Relaxed crystal structures

SrHf7N8 (Fm-3m), relaxed in r2SCAN:
{"group": "Fm-3m", "cell": {"a": 9.194}, "sites": [["Sr", "4a", 0, 0, 0], ["Hf", "4b", 0.5, 0.5, 0.5], ["Hf", "24d", 0, 0.25, 0.25], ["N", "24e", 0.2633, 0, 0], ["N", "8c", 0.25, 0.25, 0.25]]}

CaHf3N4 (Cmmm), relaxed in PBEsol:
{"group": "Cmmm", "cell": {"a": 9.112, "b": 6.497, "c": 3.21}, "sites": [["Ca", "2a", 0, 0, 0], ["Hf", "2b", 0.5, 0, 0], ["Hf", "4f", 0.25, 0.25, 0.5], ["N", "4g", 0.2568, 0, 0], ["N", "4j", 0, 0.2681, 0.5]]}

Y2HfN3 (P63/mmc), relaxed in r2SCAN:
{"group": "P6_3/mmc", "cell": {"a": 3.327, "c": 16.839}, "sites": [["Hf", "2b", 0, 0, 0.25], ["Y", "4f", "1/3", "2/3", 0.085], ["N", "2a", 0, 0, 0], ["N", "4f", "1/3", "2/3", 0.671]]}
